Relaxed crystal structures

CuZn3GaS5 (P1), relaxed in r2SCAN:
{"group": "P1", "cell": {"a": 6.217, "b": 6.54, "c": 9.998, "alpha": 109.11, "beta": 89.95, "gamma": 90.03}, "sites": [["Cu", "1a", 0, 0, 0], ["Cu", "1a", 0.4995, 0.8664, 0.4005], ["Zn", "1a", 0.0035, 0.1989, 0.3978], ["Zn", "1a", 0.4947, 0.2688, 0.2016], ["Zn", "1a", 0.4969, 0.4608, 0.5942], ["Zn", "1a", 0.4969, 0.666, 0.0039], ["Zn", "1a", 0.9891, 0.3957, 0.8035], ["Zn", "1a", 0.9954, 0.7969, 0.5975], ["Ga", "1a", 0.4971, 0.057, 0.7997], ["Ga", "1a", 0.995, 0.5978, 0.2013], ["S", "1a", 0.3678, 0.9973, -0.0027], ["S", "1a", 0.3703, 0.3902, 0.8003], ["S", "1a", 0.3725, 0.8017, 0.6007], ["S", "1a", 0.3735, 0.1949, 0.3981], ["S", "1a", 0.3641, 0.6045, 0.2038], ["S", "1a", 0.8669, 0.8632, 0.3963], ["S", "1a", 0.8716, 0.2672, 0.1972], ["S", "1a", 0.8731, 0.67, 1.0048], ["S", "1a", 0.8717, 0.4632, 0.6016], ["S", "1a", 0.8653, 0.059, 0.8014]]}

CuCd3InS5 (P1), relaxed in r2SCAN:
{"group": "P1", "cell": {"a": 6.624, "b": 7.024, "c": 10.733, "alpha": 109.05, "beta": 89.95, "gamma": 90.02}, "sites": [["Cu", "1a", 0, 0, 0], ["Cu", "1a", 0.4994, 0.8634, 0.4006], ["Cd", "1a", 0.0054, 0.1858, 0.3908], ["Cd", "1a", 0.4974, 0.2616, 0.1995], ["Cd", "1a", 0.4975, 0.4571, 0.5896], ["Cd", "1a", 0.5016, 0.6753, 0.0117], ["Cd", "1a", 0.9919, 0.3974, 0.808], ["Cd", "1a", 0.9999, 0.7996, 0.5983], ["In", "1a", 0.5011, 0.0537, 0.7988], ["In", "1a", 0.9988, 0.599, 0.2022], ["S", "1a", 0.3486, 0.9974, -0.0056], ["S", "1a", 0.3815, 0.3937, 0.8035], ["S", "1a", 0.3853, 0.8049, 0.5896], ["S", "1a", 0.3845, 0.1694, 0.3957], ["S", "1a", 0.374, 0.6146, 0.218], ["S", "1a", 0.8476, 0.8566, 0.3961], ["S", "1a", 0.8833, 0.2541, 0.1831], ["S", "1a", 0.8861, 0.6913, 1.0076], ["S", "1a", 0.8814, 0.4568, 0.5989], ["S", "1a", 0.8754, 0.055, 0.8134]]}

AgCd3InS5 (P1), relaxed in r2SCAN:
{"group": "P1", "cell": {"a": 6.758, "b": 7.169, "c": 10.96, "alpha": 109.1, "beta": 89.98, "gamma": 90.05}, "sites": [["Ag", "1a", 0, 0, 0], ["Ag", "1a", 0.4971, 0.8647, 0.4009], ["Cd", "1a", 0.0036, 0.1981, 0.3979], ["Cd", "1a", 0.4952, 0.2673, 0.2005], ["Cd", "1a", 0.499, 0.4588, 0.5943], ["Cd", "1a", 0.4989, 0.6625, 0.0007], ["Cd", "1a", 0.9922, 0.393, 0.8022], ["Cd", "1a", 0.9961, 0.793, 0.5944], ["In", "1a", 0.4997, 0.0561, 0.7994], ["In", "1a", 0.9973, 0.5955, 0.1996], ["S", "1a", 0.3788, 0.9954, 0.9956], ["S", "1a", 0.3747, 0.385, 0.7988], ["S", "1a", 0.3739, 0.7994, 0.6055], ["S", "1a", 0.375, 0.1983, 0.3974], ["S", "1a", 0.3638, 0.5985, 0.198], ["S", "1a", 0.8763, 0.8598, 0.3931], ["S", "1a", 0.873, 0.2719, 0.2001], ["S", "1a", 0.8759, 0.6616, 0.0039], ["S", "1a", 0.8752, 0.4615, 0.6015], ["S", "1a", 0.8657, 0.0567, 0.7958]]}
